Relaxed structures: Fm-3m Pd(100) on Cmc21 K2Se3(010)

8 cells of Pd(100) on 1 of K2Se3(010), with [010] along [001]; the film is strained by −2.2% and −2.8% in the plane and +3.6% along its normal. The learned potential PET-MAD placed the film on the substrate, for up to three pairs of terminations. DFT then relaxed up to 6 Å on each side of the interface, with the rest of the substrate held and the rest of the film rigid, and the same atoms of each slab alone.

The interface (K20Pd48Se30), relaxed in r2SCAN+rVV10:
98
Lattice="7.5783 0 0 0 7.6256 0 0 0 50.4" pbc="T T F"
Se 5.345 3.825 6.923
Se 6.534 1.881 7.563
Se 6.546 5.753 7.587
K 1.597 3.813 7.979
K 4.036 0 8.368
K 0.028 0.011 10.138
K 5.506 3.814 10.169
Se 2.672 1.937 10.708
Se 2.664 5.692 10.699
Se 1.284 3.814 11.254
Se 5.038 0 12.136
Se 6.445 1.866 12.667
Se 6.445 5.759 12.667
K 1.68 0 13.288
K 3.807 3.813 13.456
K 0.018 3.813 15.175
K 5.469 0 15.343
Se 2.656 1.866 15.963
Se 2.656 5.759 15.963
Se 1.249 0 16.495
Se 5.038 3.813 17.316
Se 6.445 1.946 17.848
Se 6.445 5.679 17.848
K 1.68 3.813 18.468
K 3.807 0 18.636
K 0.018 0 20.356
K 5.469 3.813 20.523
Se 2.656 1.946 21.144
Se 2.656 5.679 21.144
Se 1.249 3.813 21.675
Se 5.038 0 22.497
Se 6.445 1.866 23.028
Se 6.445 5.759 23.028
K 1.68 0 23.649
K 3.807 3.813 23.816
K 0.018 3.813 25.536
K 5.469 0 25.703
Se 2.656 1.866 26.324
Se 2.656 5.759 26.324
Se 1.24 7.621 26.863
Se 4.937 3.747 27.554
Se 6.397 5.632 28.006
Se 6.44 1.948 28.093
K 1.582 3.658 28.899
K 3.912 0.074 29.116
K 0.238 7.24 30.305
K 5.361 4.242 30.667
Se 2.266 1.484 31.833
Se 2.28 5.224 31.779
Se 5.929 1.402 31.935
Pd 0.263 5.214 33.287
Pd 0.31 1.41 33.395
Pd 2.208 3.363 33.408
Pd 4.158 5.226 33.4
Pd 2.206 7.111 33.354
Pd 5.997 7.062 33.363
Pd 4.101 1.409 33.491
Pd 6.008 3.349 33.467
Pd 2.196 1.402 35.415
Pd 6.01 1.388 35.448
Pd 2.193 5.228 35.409
Pd 6.014 5.23 35.391
Pd 0.307 7.104 35.435
Pd 0.311 3.332 35.468
Pd 4.112 3.339 35.489
Pd 4.111 7.101 35.471
Pd 0.319 1.4 37.473
Pd 4.098 1.401 37.471
Pd 2.206 3.311 37.47
Pd 6.001 3.311 37.482
Pd 0.316 5.221 37.477
Pd 4.102 5.221 37.478
Pd 2.204 7.124 37.467
Pd 6.002 7.123 37.48
Pd 2.208 1.404 39.504
Pd 5.998 1.404 39.504
Pd 0.314 3.31 39.504
Pd 4.103 3.31 39.504
Pd 2.208 5.217 39.504
Pd 5.998 5.217 39.504
Pd 0.314 7.123 39.504
Pd 4.103 7.123 39.504
Pd 0.309 1.398 41.513
Pd 4.099 1.398 41.513
Pd 2.204 3.304 41.513
Pd 5.993 3.304 41.513
Pd 0.309 5.211 41.513
Pd 4.099 5.211 41.513
Pd 2.204 7.117 41.513
Pd 5.993 7.117 41.513
Pd 2.203 1.398 43.512
Pd 5.992 1.398 43.512
Pd 0.308 3.304 43.512
Pd 4.098 3.304 43.512
Pd 2.203 5.211 43.512
Pd 5.992 5.211 43.512
Pd 0.308 7.117 43.512
Pd 4.098 7.117 43.512

The strained slab of Fm-3m Pd(100) alone (Pd48), relaxed in r2SCAN+rVV10:
48
Lattice="7.5783 0 0 0 7.6256 0 0 0 23.04" pbc="T T F"
Pd 0.313 1.394 6.463
Pd 4.102 1.394 6.463
Pd 2.207 3.3 6.463
Pd 5.997 3.3 6.463
Pd 0.313 5.207 6.463
Pd 4.102 5.207 6.463
Pd 2.207 7.113 6.463
Pd 5.997 7.113 6.463
Pd 2.207 1.394 8.475
Pd 5.996 1.394 8.475
Pd 0.313 3.3 8.475
Pd 4.102 3.3 8.475
Pd 2.207 5.207 8.475
Pd 5.996 5.207 8.475
Pd 0.313 7.113 8.475
Pd 4.102 7.113 8.475
Pd 0.313 1.394 10.504
Pd 4.102 1.394 10.504
Pd 2.208 3.301 10.504
Pd 5.997 3.301 10.504
Pd 0.313 5.207 10.504
Pd 4.102 5.207 10.504
Pd 2.208 7.113 10.504
Pd 5.997 7.113 10.504
Pd 2.208 1.395 12.521
Pd 5.998 1.395 12.521
Pd 0.314 3.301 12.521
Pd 4.103 3.301 12.521
Pd 2.208 5.207 12.521
Pd 5.998 5.207 12.521
Pd 0.314 7.114 12.521
Pd 4.103 7.114 12.521
Pd 0.309 1.389 14.53
Pd 4.099 1.389 14.53
Pd 2.204 3.295 14.53
Pd 5.993 3.295 14.53
Pd 0.309 5.201 14.53
Pd 4.099 5.201 14.53
Pd 2.204 7.108 14.53
Pd 5.993 7.108 14.53
Pd 2.203 1.389 16.529
Pd 5.992 1.389 16.529
Pd 0.308 3.295 16.529
Pd 4.098 3.295 16.529
Pd 2.203 5.202 16.529
Pd 5.992 5.202 16.529
Pd 0.308 7.108 16.529
Pd 4.098 7.108 16.529

The interface (K20Pd48Se30), relaxed in r2SCAN+rVV10:
98
Lattice="7.5783 0 0 0 7.6256 0 0 0 50.4" pbc="T T F"
K 0.161 3.813 6.846
K 5.299 7.622 6.9
Se 2.682 1.891 7.397
Se 2.674 5.745 7.409
Se 1.299 0.01 7.906
Se 5.039 3.814 8.788
Se 6.448 1.935 9.299
Se 6.443 5.692 9.306
K 1.735 3.814 9.988
K 3.77 0.004 10.144
K 0.018 0 11.846
K 5.469 3.813 12.014
Se 2.656 1.946 12.634
Se 2.656 5.679 12.634
Se 1.249 3.813 13.165
Se 5.038 0 13.987
Se 6.445 1.866 14.518
Se 6.445 5.759 14.518
K 1.68 0 15.139
K 3.807 3.813 15.307
K 0.018 3.813 17.026
K 5.469 0 17.194
Se 2.656 1.866 17.815
Se 2.656 5.759 17.815
Se 1.249 0 18.346
Se 5.038 3.813 19.168
Se 6.445 1.946 19.699
Se 6.445 5.679 19.699
K 1.68 3.813 20.32
K 3.807 0 20.487
K 0.018 0 22.207
K 5.469 3.813 22.374
Se 2.656 1.946 22.995
Se 2.656 5.679 22.995
Se 1.249 3.813 23.526
Se 5.038 0 24.348
Se 6.445 1.866 24.879
Se 6.445 5.759 24.879
K 1.68 0 25.5
K 3.807 3.813 25.668
K 0.165 3.842 27.198
K 5.505 0.053 27.561
Se 2.743 5.751 28.05
Se 2.624 1.965 28.181
Se 1.349 7.622 28.782
K 1.928 4.153 30.738
K 3.807 0.172 30.801
Se 7.414 1.643 31.384
Se 5.386 3.059 31.451
Se 6.518 6.097 31.97
Pd 6.503 0.442 33.394
Pd 0.91 2.364 33.427
Pd 6.455 4.152 33.427
Pd 4.455 2.207 33.472
Pd 0.868 6.064 33.471
Pd 4.537 6.137 33.485
Pd 2.625 0.347 33.569
Pd 2.756 4.231 33.589
Pd 0.772 0.397 35.53
Pd 4.595 0.401 35.524
Pd 6.478 2.291 35.481
Pd 0.776 4.184 35.522
Pd 4.602 4.193 35.547
Pd 2.685 6.109 35.544
Pd 6.481 6.113 35.505
Pd 2.678 2.291 35.552
Pd 6.481 0.385 37.549
Pd 6.469 4.206 37.549
Pd 2.68 0.385 37.556
Pd 0.777 2.302 37.564
Pd 4.592 2.288 37.563
Pd 2.688 4.206 37.556
Pd 0.782 6.103 37.561
Pd 4.589 6.114 37.562
Pd 0.79 0.389 39.585
Pd 4.579 0.389 39.585
Pd 2.684 2.295 39.585
Pd 6.473 2.295 39.585
Pd 0.79 4.201 39.585
Pd 4.579 4.201 39.585
Pd 2.684 6.108 39.585
Pd 6.473 6.108 39.585
Pd 2.68 0.383 41.593
Pd 6.469 0.383 41.593
Pd 0.785 2.289 41.593
Pd 4.574 2.289 41.593
Pd 2.68 4.195 41.593
Pd 6.469 4.195 41.593
Pd 0.785 6.102 41.593
Pd 4.574 6.102 41.593
Pd 0.784 0.383 43.593
Pd 4.573 0.383 43.593
Pd 2.679 2.289 43.593
Pd 6.468 2.289 43.593
Pd 0.784 4.196 43.593
Pd 4.573 4.196 43.593
Pd 2.679 6.102 43.593
Pd 6.468 6.102 43.593
